Relaxed structures from a DFT study of P at the coincidence interface of Ru(0001) with bcc Ta(110)

They can include metastable forms and reference structures, such as a clean host or a free molecule. Learned potentials proposed many of the starting structures, and made any amorphous part.

A periodic cell (PRu83Ta40), relaxed in r2SCAN with the first 22 atoms held:
124
Lattice="-4.0563 7.0257 0 -6.7605 -7.0257 0 -0.5443 -0.341 24.4468" pbc="T T T"
Ta -5.84 -5.061 20.402
Ta -8.843 -3.606 20.443
Ta -6.482 -2.196 20.449
Ta -9.472 -0.865 20.43
Ta -4.063 -0.865 20.43
Ta -7.08 0.648 20.432
Ta -1.671 0.648 20.432
Ta -4.488 1.965 20.402
Ta -7.491 3.42 20.443
Ta -5.131 4.83 20.449
Ru -6.695 -4.581 22.696
Ru -5.197 -2.349 22.712
Ru -7.977 -2.241 22.729
Ru -2.569 -2.241 22.729
Ru -9.255 0.135 22.736
Ru -3.846 0.135 22.736
Ru -7.994 2.344 22.735
Ru -2.585 2.344 22.735
Ru -5.344 2.445 22.696
Ru -3.846 4.677 22.712
Ru -6.494 -0.021 22.759
Ru -1.085 -0.021 22.759
Ru -6.047 -5.843 0.43
Ru -7.431 -3.504 0.425
Ru -4.718 -3.525 0.416
Ru -8.765 -1.158 0.421
Ru -6.046 -1.191 0.427
Ru -3.357 -1.156 0.42
Ru -7.378 1.16 0.444
Ru -4.695 1.182 0.436
Ru -1.971 1.16 0.445
Ru -6.079 3.523 0.421
Ru -3.367 3.5 0.413
Ru -4.694 5.835 0.426
Ru -6.065 -4.287 2.536
Ru -7.412 -1.954 2.528
Ru -4.699 -1.96 2.535
Ru -2.005 -1.953 2.526
Ru -8.759 0.388 2.53
Ru -6.047 0.383 2.537
Ru -3.349 0.389 2.537
Ru -0.638 0.381 2.535
Ru -7.413 2.727 2.538
Ru -4.713 2.737 2.537
Ru -2.006 2.728 2.539
Ru -3.345 5.067 2.526
Ru -6.063 -5.857 4.672
Ru -7.416 -3.517 4.683
Ru -4.711 -3.516 4.681
Ru -8.764 -1.174 4.683
Ru -6.06 -1.175 4.671
Ru -3.357 -1.181 4.671
Ru -7.423 1.169 4.666
Ru -4.709 1.169 4.691
Ru -2.006 1.165 4.673
Ru -6.064 3.508 4.679
Ru -3.358 3.511 4.675
Ru -4.706 5.85 4.676
Ru -6.064 -4.301 6.818
Ru -7.396 -1.953 6.818
Ru -4.709 -1.956 6.819
Ru -1.995 -1.968 6.803
Ru -8.772 0.383 6.824
Ru -6.076 0.403 6.791
Ru -3.373 0.377 6.814
Ru -0.67 0.393 6.814
Ru -7.431 2.728 6.821
Ru -4.71 2.711 6.823
Ru -2.012 2.734 6.82
Ru -3.357 5.076 6.809
P -4.755 1.138 8.849
Ru -6.101 -5.881 8.929
Ru -7.41 -3.531 8.917
Ru -4.736 -3.498 8.934
Ru -3.312 -1.26 8.925
Ru -8.75 -1.205 8.904
Ru -6.018 -1.108 8.946
Ru -2.058 1.192 8.927
Ru -6.091 3.492 8.927
Ru -3.351 3.544 8.927
Ru -4.715 5.855 8.923
Ru -7.46 1.18 8.953
Ru -7.315 -2.052 11.032
Ru -8.877 0.312 11.047
Ru -3.494 0.336 11.031
Ru -4.721 2.568 11.012
Ru -6.067 -4.381 11.072
Ru -4.69 -1.902 11.094
Ru -0.795 0.441 11.081
Ru -7.477 2.773 11.087
Ru -2.056 2.782 11.079
Ru -5.946 4.953 11.062
Ru -3.336 5.135 11.051
Ru -6.288 0.414 11.252
Ta -7.392 -4.289 13.35
Ta -7.998 -1.433 13.349
Ta -2.973 1.323 13.339
Ta -6.025 2.73 13.338
Ta -3.629 4.061 13.326
Ta -4.974 -2.961 13.366
Ta -2.6 -1.442 13.354
Ta -10.827 -0.136 13.374
Ta -5.396 -0.133 13.438
Ta -8.402 1.336 13.368
Ta -5.906 -4.992 15.722
Ta -8.869 -3.61 15.711
Ta -6.457 -2.194 15.73
Ta -9.419 -0.793 15.717
Ta -3.995 -0.797 15.739
Ta -1.554 0.6 15.735
Ta -4.545 2.027 15.715
Ta -7.508 3.41 15.724
Ta -5.096 4.825 15.721
Ta -6.97 0.606 15.758
Ta -7.381 -4.318 18.045
Ta -6.026 2.709 18.048
Ta -4.974 -2.9 18.068
Ta -7.935 -1.517 18.068
Ta -2.521 -1.519 18.069
Ta -10.924 -0.091 18.061
Ta -5.515 -0.09 18.071
Ta -8.476 1.313 18.073
Ta -3.065 1.31 18.069
Ta -3.62 4.127 18.062

A periodic cell (PRu84Ta40), relaxed in r2SCAN with the first 22 atoms held:
125
Lattice="-4.0563 7.0257 0 -6.7605 -7.0257 0 -0.5443 -0.341 24.4468" pbc="T T T"
Ta -5.84 -5.061 20.402
Ta -8.843 -3.606 20.443
Ta -6.482 -2.196 20.449
Ta -9.472 -0.865 20.43
Ta -4.063 -0.865 20.43
Ta -7.08 0.648 20.432
Ta -1.671 0.648 20.432
Ta -4.488 1.965 20.402
Ta -7.491 3.42 20.443
Ta -5.131 4.83 20.449
Ru -6.695 -4.581 22.696
Ru -5.197 -2.349 22.712
Ru -7.977 -2.241 22.729
Ru -2.569 -2.241 22.729
Ru -9.255 0.135 22.736
Ru -3.846 0.135 22.736
Ru -7.994 2.344 22.735
Ru -2.585 2.344 22.735
Ru -5.344 2.445 22.696
Ru -3.846 4.677 22.712
Ru -6.494 -0.021 22.759
Ru -1.085 -0.021 22.759
Ru -6.026 -5.84 0.421
Ru -7.409 -3.499 0.416
Ru -4.696 -3.522 0.408
Ru -8.742 -1.152 0.412
Ru -6.023 -1.188 0.419
Ru -3.334 -1.153 0.413
Ru -7.356 1.164 0.435
Ru -4.673 1.186 0.422
Ru -1.947 1.165 0.437
Ru -6.056 3.526 0.415
Ru -3.344 3.503 0.408
Ru -4.67 5.838 0.419
Ru -6.025 -4.282 2.519
Ru -4.658 -1.955 2.514
Ru -7.373 -1.946 2.517
Ru -1.962 -1.946 2.512
Ru -8.716 0.395 2.522
Ru -6.008 0.386 2.523
Ru -3.307 0.395 2.52
Ru -0.6 0.387 2.525
Ru -7.372 2.734 2.522
Ru -4.671 2.745 2.52
Ru -1.965 2.735 2.519
Ru -3.307 5.073 2.516
Ru -6.001 -5.847 4.654
Ru -7.356 -3.509 4.659
Ru -4.65 -3.509 4.66
Ru -8.707 -1.166 4.656
Ru -5.997 -1.168 4.651
Ru -3.294 -1.167 4.654
Ru -7.352 1.176 4.655
Ru -4.646 1.179 4.652
Ru -1.944 1.176 4.658
Ru -6.002 3.518 4.657
Ru -3.298 3.52 4.662
Ru -4.649 5.86 4.659
Ru -5.987 -4.287 6.798
Ru -7.333 -1.95 6.786
Ru -4.623 -1.947 6.79
Ru -8.689 0.389 6.789
Ru -5.984 0.399 6.783
Ru -3.274 0.389 6.79
Ru -0.58 0.403 6.795
Ru -7.335 2.743 6.796
Ru -4.636 2.747 6.794
Ru -1.935 2.745 6.803
Ru -5.972 5.074 6.799
Ru -3.279 5.089 6.803
Ru -5.972 -5.847 8.894
Ru -7.338 -3.503 8.906
Ru -4.621 -3.5 8.889
Ru -8.651 -1.182 8.896
Ru -5.967 -1.186 8.877
Ru -3.23 -1.181 8.892
Ru -7.345 1.194 8.886
Ru -4.593 1.195 8.87
Ru -1.929 1.185 8.903
Ru -5.984 3.509 8.935
Ru -3.286 3.543 8.899
Ru -4.615 5.885 8.921
Ru -5.909 0.39 10.872
Ru -7.325 -6.506 11.04
Ru -5.963 -4.298 11.006
Ru -4.569 -1.911 11.011
Ru -3.29 0.339 11.032
Ru -8.698 0.363 10.989
Ru -4.584 2.702 11.045
Ru -1.988 2.767 11.043
Ru -7.22 -2.014 11.099
Ru -9.995 -1.897 11.059
Ru -7.385 2.749 11.091
Ru -5.864 5.027 11.074
P -7.186 0.628 12.756
Ta -7.577 -4.264 13.363
Ta -5.12 -2.939 13.364
Ta -2.671 -1.602 13.406
Ta -8.203 -1.497 13.399
Ta -5.171 -0.319 13.362
Ta -3.043 1.299 13.374
Ta -9.208 1.47 13.412
Ta -6.092 2.679 13.369
Ta -3.705 4.002 13.358
Ta -4.382 6.69 13.379
Ta -7.092 0.584 15.639
Ta -4.628 1.952 15.736
Ta -7.619 3.361 15.736
Ta -8.972 -3.634 15.766
Ta -6.56 -2.175 15.757
Ta -4.053 -0.864 15.817
Ta -9.539 -0.801 15.756
Ta -1.657 0.56 15.781
Ta -5.173 4.763 15.772
Ta -6.073 -4.966 15.866
Ta -6.079 2.674 18.048
Ta -7.443 -4.32 18.092
Ta -5.022 -2.908 18.088
Ta -7.985 -1.511 18.072
Ta -2.568 -1.547 18.097
Ta -10.97 -0.105 18.09
Ta -5.58 -0.104 18.073
Ta -8.51 1.292 18.08
Ta -3.123 1.275 18.082
Ta -3.667 4.104 18.084
